Relaxed structures from a DFT study of these cases:
- a 2-atom Rh cluster on β-Si3N4(10-10) with 4.5 NH2 and 4.5 NH per nm²
- a single Rh adatom on β-Si3N4(10-10) with 4.5 NH2 and 4.5 NH per nm²
- a 3-atom Rh cluster on β-Si3N4(10-10) with 4.5 NH2 and 4.5 NH per nm²
- a 4-atom Rh cluster on β-Si3N4(10-10) with 4.5 NH2 and 4.5 NH per nm²
- a 5-atom Rh cluster on β-Si3N4(10-10) with 4.5 NH2 and 4.5 NH per nm²
- a 6-atom Rh cluster on β-Si3N4(10-10) with 4.5 NH2 and 4.5 NH per nm²

They can include metastable forms and reference structures, such as a clean host or a free molecule. Learned potentials proposed many of the starting structures, and made any amorphous part.

A slab (H30N54Rh6Si36, net moment 2 μB), relaxed in PBEsol with the first 48 atoms held:
126
Lattice="11.5584 0 0 -1.5723 11.451 0 0 0 27.6" pbc="T T F"
H 10.956 0.417 2
H 8.768 2.326 2
H 6.58 4.234 2
H 4.391 6.142 2
H 2.203 8.051 2
H 0.014 9.96 2
H 4.838 0.961 3.159
H 2.649 2.87 3.159
H 0.461 4.778 3.159
H 9.831 6.686 3.159
H 7.642 8.595 3.159
H 5.454 10.504 3.159
Si 10.872 0.317 3.477
Si 8.683 2.225 3.477
Si 6.495 4.134 3.477
Si 4.306 6.042 3.477
Si 2.118 7.951 3.477
Si -0.071 9.859 3.477
N 5.232 0.477 3.956
N 9.247 0.663 3.975
N 3.044 2.386 3.956
N 7.058 2.571 3.975
N 0.855 4.294 3.956
N 4.87 4.48 3.975
N 10.225 6.203 3.956
N 2.681 6.388 3.975
N 8.037 8.111 3.956
N 0.493 8.297 3.975
N 5.848 10.02 3.956
N 9.863 10.205 3.975
N 0.355 1.511 4.179
N 9.725 3.42 4.179
N 7.536 5.328 4.179
N 5.348 7.237 4.179
N 3.159 9.145 4.179
N 0.971 11.054 4.179
Si 1.998 1.186 4.629
Si -0.19 3.095 4.629
Si 9.18 5.004 4.629
Si 6.991 6.912 4.629
Si 4.803 8.82 4.629
Si 2.614 10.729 4.629
Si 6.138 1.516 4.997
Si 3.95 3.425 4.997
Si 1.761 5.333 4.997
Si -0.427 7.242 4.997
Si 8.943 9.15 4.997
Si 6.754 11.059 4.997
N 0.705 6.333 5.948
N 10.051 8.228 5.944
N 7.263 0.616 5.956
N 5.07 2.506 5.957
N 2.879 4.416 5.96
N 7.867 10.143 5.951
N 2.112 1.279 6.369
N -0.084 3.164 6.356
N 9.286 5.085 6.355
N 7.121 7.013 6.356
N 4.92 8.922 6.372
N 2.733 10.826 6.375
Si 3.243 0.377 7.334
Si 1.06 2.288 7.333
Si 10.436 4.19 7.304
Si 8.257 6.108 7.314
Si 6.063 8.009 7.307
Si 3.872 9.94 7.339
Si 7.391 0.751 7.695
Si 5.211 2.647 7.687
Si 3 4.55 7.696
Si 0.823 6.465 7.685
Si 10.187 8.364 7.668
Si 8.001 10.278 7.676
N 0.285 8.073 8.082
N 9.642 9.949 8.142
N 9.034 0.403 8.168
N 6.858 2.34 8.191
N 4.646 4.221 8.153
N 2.477 6.148 8.197
N 4.199 1.415 8.298
N 1.967 3.347 8.321
N -0.22 5.264 8.258
N 9.134 7.183 8.31
N 4.825 10.958 8.349
N 0.165 1.261 8.431
N 9.543 3.161 8.396
N 7.339 5.086 8.386
N 5.161 6.958 8.359
N 2.967 8.905 8.445
N 6.95 9.074 8.353
N 0.777 10.814 8.453
Si 5.708 5.385 8.839
Si 3.544 7.329 8.844
Si 10.079 1.591 8.874
Si 7.928 3.541 8.869
Si 1.311 9.21 8.853
Si -0.883 11.127 8.87
H 5.398 10.365 8.968
H 7.447 8.527 9.069
H 4.13 1.299 9.307
H 1.744 3.409 9.327
H -0.198 5.067 9.292
H 9.287 6.919 9.31
N 9.813 1.482 10.593
N 5.573 5.17 10.554
N 1.048 8.922 10.594
N -1.055 10.825 10.577
N 7.913 3.493 10.65
N 3.732 7.356 10.653
H 4.612 6.821 10.822
H 0.254 9.565 10.847
H 8.376 2.595 10.931
H 3.915 8.329 10.94
H 9.745 10.204 10.875
H 9.82 0.54 10.985
H 6.951 3.552 11.009
H 4.739 4.761 10.99
H 10.418 2.092 11.162
H 6.264 5.524 11.219
Rh 0.286 6.92 11.245
H 1.832 9.201 11.191
H 0.694 0.112 11.257
Rh -0.204 4.59 11.328
Rh 9.123 5.02 11.479
Rh 9.601 7.313 11.702
Rh 2.424 6.421 11.925
Rh 1.896 4.156 12.123

A slab (H30N54Rh6Si36, net moment 2 μB), relaxed in rev-vdW-DF2 with the first 48 atoms held:
126
Lattice="11.5584 0 0 -1.5723 11.451 0 0 0 27.6" pbc="T T F"
H 10.956 0.417 2
H 8.768 2.326 2
H 6.58 4.234 2
H 4.391 6.142 2
H 2.203 8.051 2
H 0.014 9.96 2
H 4.838 0.961 3.159
H 2.649 2.87 3.159
H 0.461 4.778 3.159
H 9.831 6.686 3.159
H 7.642 8.595 3.159
H 5.454 10.504 3.159
Si 10.872 0.317 3.477
Si 8.683 2.225 3.477
Si 6.495 4.134 3.477
Si 4.306 6.042 3.477
Si 2.118 7.951 3.477
Si -0.071 9.859 3.477
N 5.232 0.477 3.956
N 9.247 0.663 3.975
N 3.044 2.386 3.956
N 7.058 2.571 3.975
N 0.855 4.294 3.956
N 4.87 4.48 3.975
N 10.225 6.203 3.956
N 2.681 6.388 3.975
N 8.037 8.111 3.956
N 0.493 8.297 3.975
N 5.848 10.02 3.956
N 9.863 10.205 3.975
N 0.355 1.511 4.179
N 9.725 3.42 4.179
N 7.536 5.328 4.179
N 5.348 7.237 4.179
N 3.159 9.145 4.179
N 0.971 11.054 4.179
Si 1.998 1.186 4.629
Si -0.19 3.095 4.629
Si 9.18 5.004 4.629
Si 6.991 6.912 4.629
Si 4.803 8.82 4.629
Si 2.614 10.729 4.629
Si 6.138 1.516 4.997
Si 3.95 3.425 4.997
Si 1.761 5.333 4.997
Si -0.427 7.242 4.997
Si 8.943 9.15 4.997
Si 6.754 11.059 4.997
N 10.053 8.23 5.949
N 7.256 0.606 5.962
N 5.071 2.503 5.961
N 2.878 4.418 5.962
N 0.707 6.335 5.951
N 7.867 10.143 5.955
N 2.104 1.276 6.372
N -0.087 3.168 6.362
N 9.283 5.083 6.361
N 7.116 7.009 6.361
N 4.919 8.921 6.374
N 2.725 10.825 6.377
Si 3.245 0.386 7.342
Si 1.062 2.295 7.34
Si 10.437 4.196 7.316
Si 8.256 6.112 7.326
Si 6.07 8.018 7.321
Si 3.875 9.94 7.336
Si 7.409 0.768 7.694
Si 5.216 2.659 7.694
Si 3.01 4.565 7.7
Si 0.834 6.48 7.689
Si 10.197 8.377 7.677
Si 8.01 10.288 7.684
N 4.659 4.241 8.145
N 0.299 8.087 8.097
N 9.05 0.424 8.159
N 6.87 2.355 8.194
N 2.49 6.169 8.205
N 9.657 9.966 8.152
N 4.176 1.449 8.311
N 1.969 3.365 8.322
N -0.209 5.276 8.263
N 9.156 7.182 8.312
N 6.969 9.081 8.342
N 4.803 10.999 8.314
N 9.556 3.179 8.437
N 7.35 5.101 8.425
N 5.176 6.977 8.396
N 0.177 1.279 8.459
N 2.983 8.926 8.471
N 0.788 10.828 8.477
Si 10.088 1.6 8.897
Si 7.932 3.55 8.901
Si 5.712 5.395 8.866
Si 3.559 7.345 8.868
Si 1.323 9.225 8.873
Si -0.872 11.141 8.897
H 7.344 8.616 9.173
H 4.009 1.42 9.316
H 1.777 3.393 9.335
H -0.216 5.104 9.292
H 9.269 6.937 9.312
H 4.963 10.699 9.273
N 9.796 1.421 10.609
N 5.55 5.112 10.569
N 1.08 8.916 10.621
N -1.031 10.835 10.608
N 7.886 3.485 10.684
N 3.721 7.403 10.691
H 9.671 0.466 10.941
H 4.679 7.089 10.897
H 0.261 9.515 10.877
H 9.726 10.283 10.919
H 8.335 2.597 10.984
H 6.918 3.548 11.023
H 4.642 4.839 10.962
H 3.679 8.389 10.985
H 10.435 1.919 11.239
H 1.838 9.248 11.225
H 0.756 0.126 11.274
H 6.152 5.568 11.258
Rh 0.315 6.902 11.334
Rh -0.261 4.583 11.366
Rh 9.054 5.064 11.582
Rh 2.49 6.284 11.948
Rh 9.619 7.358 11.868
Rh 1.858 4.01 12.055

A slab (H30N54Rh6Si36), relaxed in PBEsol with the first 48 atoms held:
126
Lattice="11.5584 0 0 -1.5723 11.451 0 0 0 27.6" pbc="T T F"
H 10.956 0.417 2
H 8.768 2.326 2
H 6.58 4.234 2
H 4.391 6.142 2
H 2.203 8.051 2
H 0.014 9.96 2
H 4.838 0.961 3.159
H 2.649 2.87 3.159
H 0.461 4.778 3.159
H 9.831 6.686 3.159
H 7.642 8.595 3.159
H 5.454 10.504 3.159
Si 10.872 0.317 3.477
Si 8.683 2.225 3.477
Si 6.495 4.134 3.477
Si 4.306 6.042 3.477
Si 2.118 7.951 3.477
Si -0.071 9.859 3.477
N 5.232 0.477 3.956
N 9.247 0.663 3.975
N 3.044 2.386 3.956
N 7.058 2.571 3.975
N 0.855 4.294 3.956
N 4.87 4.48 3.975
N 10.225 6.203 3.956
N 2.681 6.388 3.975
N 8.037 8.111 3.956
N 0.493 8.297 3.975
N 5.848 10.02 3.956
N 9.863 10.205 3.975
N 0.355 1.511 4.179
N 9.725 3.42 4.179
N 7.536 5.328 4.179
N 5.348 7.237 4.179
N 3.159 9.145 4.179
N 0.971 11.054 4.179
Si 1.998 1.186 4.629
Si -0.19 3.095 4.629
Si 9.18 5.004 4.629
Si 6.991 6.912 4.629
Si 4.803 8.82 4.629
Si 2.614 10.729 4.629
Si 6.138 1.516 4.997
Si 3.95 3.425 4.997
Si 1.761 5.333 4.997
Si -0.427 7.242 4.997
Si 8.943 9.15 4.997
Si 6.754 11.059 4.997
N 0.691 6.321 5.946
N 10.058 8.214 5.914
N 7.248 0.594 5.959
N 5.075 2.521 5.965
N 2.894 4.431 5.964
N 7.861 10.142 5.952
N 2.109 1.269 6.359
N -0.062 3.19 6.362
N 9.311 5.106 6.36
N 7.114 7.035 6.374
N 4.887 8.914 6.374
N 2.684 10.8 6.374
Si 1.055 2.258 7.328
Si 10.424 4.172 7.313
Si 8.235 6.093 7.298
Si 6.029 8.006 7.317
Si 3.813 9.901 7.334
Si 3.184 0.335 7.355
Si 10.25 8.432 7.618
Si 7.366 0.732 7.687
Si 5.184 2.65 7.7
Si 3.026 4.554 7.699
Si 0.825 6.457 7.664
Si 8.073 10.324 7.701
N 9.763 10.037 7.907
N 0.303 8.039 8.109
N 9.006 0.439 8.179
N 6.811 2.292 8.205
N 4.661 4.235 8.239
N 2.446 6.126 8.182
N 4.138 1.431 8.298
N 1.955 3.364 8.313
N 7.337 5.05 8.349
N -0.252 5.272 8.331
N 9.228 7.146 8.28
N 6.983 9.068 8.331
N 4.793 10.929 8.319
N 0.186 1.273 8.433
N 9.515 3.154 8.378
N 5.115 6.997 8.4
N 2.934 8.911 8.479
N 0.753 10.823 8.51
H 9.849 6.524 8.838
Si 10.133 1.59 8.881
Si 7.887 3.485 8.856
Si 5.746 5.457 8.895
Si 3.48 7.32 8.882
Si 1.257 9.245 8.889
H 6.344 9.533 8.993
H 0.145 4.783 9.136
H 2.16 2.987 9.239
Si -0.965 11.124 9.17
H 4.077 1.296 9.305
H 4.493 11.022 9.289
Rh 8.414 8.332 9.818
Rh 8.351 10.914 10.282
N 10.021 1.528 10.647
N 7.767 3.332 10.582
N 3.375 7.037 10.599
N 0.963 9.005 10.636
N 5.714 5.494 10.667
N 1.315 0.167 10.868
H 2.333 0.238 10.946
H 4.795 5.922 10.929
H 0.929 8.02 10.909
H 9.195 2.03 11.02
H 7.008 2.787 10.985
H 2.539 6.593 10.972
Rh -1.044 9.685 11.041
H 10.859 1.864 11.126
H 7.988 4.176 11.14
H 5.809 4.575 11.109
H 3.751 7.732 11.247
Rh 7.289 6.795 11.333
H 1.627 9.472 11.266
H 0.859 0.746 11.574
Rh 9.646 7.417 11.72
Rh 8.037 9.112 12.112

A slab (H30N54Rh6Si36), relaxed in rev-vdW-DF2 with the first 48 atoms held:
126
Lattice="11.5584 0 0 -1.5723 11.451 0 0 0 27.6" pbc="T T F"
H 10.956 0.417 2
H 8.768 2.326 2
H 6.58 4.234 2
H 4.391 6.142 2
H 2.203 8.051 2
H 0.014 9.96 2
H 4.838 0.961 3.159
H 2.649 2.87 3.159
H 0.461 4.778 3.159
H 9.831 6.686 3.159
H 7.642 8.595 3.159
H 5.454 10.504 3.159
Si 10.872 0.317 3.477
Si 8.683 2.225 3.477
Si 6.495 4.134 3.477
Si 4.306 6.042 3.477
Si 2.118 7.951 3.477
Si -0.071 9.859 3.477
N 5.232 0.477 3.956
N 9.247 0.663 3.975
N 3.044 2.386 3.956
N 7.058 2.571 3.975
N 0.855 4.294 3.956
N 4.87 4.48 3.975
N 10.225 6.203 3.956
N 2.681 6.388 3.975
N 8.037 8.111 3.956
N 0.493 8.297 3.975
N 5.848 10.02 3.956
N 9.863 10.205 3.975
N 0.355 1.511 4.179
N 9.725 3.42 4.179
N 7.536 5.328 4.179
N 5.348 7.237 4.179
N 3.159 9.145 4.179
N 0.971 11.054 4.179
Si 1.998 1.186 4.629
Si -0.19 3.095 4.629
Si 9.18 5.004 4.629
Si 6.991 6.912 4.629
Si 4.803 8.82 4.629
Si 2.614 10.729 4.629
Si 6.138 1.516 4.997
Si 3.95 3.425 4.997
Si 1.761 5.333 4.997
Si -0.427 7.242 4.997
Si 8.943 9.15 4.997
Si 6.754 11.059 4.997
N 10.06 8.219 5.921
N 7.248 0.591 5.96
N 5.071 2.515 5.967
N 2.889 4.425 5.968
N 0.687 6.317 5.953
N 7.861 10.141 5.954
N 2.101 1.265 6.362
N -0.071 3.184 6.366
N 9.305 5.105 6.364
N 7.113 7.034 6.38
N 4.891 8.914 6.379
N 2.687 10.803 6.377
Si 1.046 2.249 7.336
Si 10.419 4.17 7.32
Si 8.232 6.093 7.31
Si 6.032 8.008 7.331
Si 3.818 9.904 7.34
Si 3.182 0.335 7.36
Si 10.251 8.438 7.628
Si 7.372 0.737 7.691
Si 5.184 2.649 7.704
Si 3.023 4.553 7.706
Si 0.828 6.459 7.676
Si 8.071 10.33 7.699
N 9.748 10.033 7.95
N 0.303 8.043 8.128
N 9.014 0.446 8.185
N 6.816 2.298 8.195
N 4.661 4.236 8.242
N 2.452 6.129 8.189
N 4.142 1.426 8.305
N 1.958 3.354 8.312
N -0.251 5.272 8.329
N 9.217 7.16 8.296
N 6.985 9.078 8.344
N 4.794 10.937 8.325
N 0.179 1.27 8.449
N 9.514 3.164 8.402
N 7.341 5.059 8.379
N 5.124 7.001 8.427
N 2.942 8.911 8.486
N 0.753 10.818 8.513
Si 10.129 1.6 8.901
Si 7.882 3.485 8.873
Si 5.74 5.452 8.916
H 9.814 6.551 8.88
Si 3.484 7.321 8.901
Si 1.269 9.247 8.904
H 6.349 9.529 9.014
H 0.042 4.857 9.214
Si -0.949 11.13 9.202
H 3.985 1.381 9.311
H 2.073 3.054 9.28
H 4.47 11.056 9.284
Rh 8.407 8.329 9.889
Rh 8.353 10.918 10.394
N 7.72 3.294 10.588
N 3.356 7.035 10.617
N 10.062 1.559 10.676
N 5.71 5.456 10.693
N 1.005 9.018 10.66
N 1.367 0.225 10.882
H 0.985 8.038 10.944
H 2.386 0.278 10.963
H 7.028 2.667 10.989
H 4.804 5.866 10.985
H 2.528 6.573 10.985
H 10.911 1.909 11.127
H 9.247 2.035 11.084
H 5.809 4.524 11.105
Rh -1.012 9.721 11.101
H 7.982 4.068 11.213
H 3.733 7.712 11.281
H 1.687 9.493 11.264
Rh 7.321 6.754 11.422
H 0.925 0.809 11.592
Rh 9.689 7.42 11.788
Rh 8.031 9.098 12.213
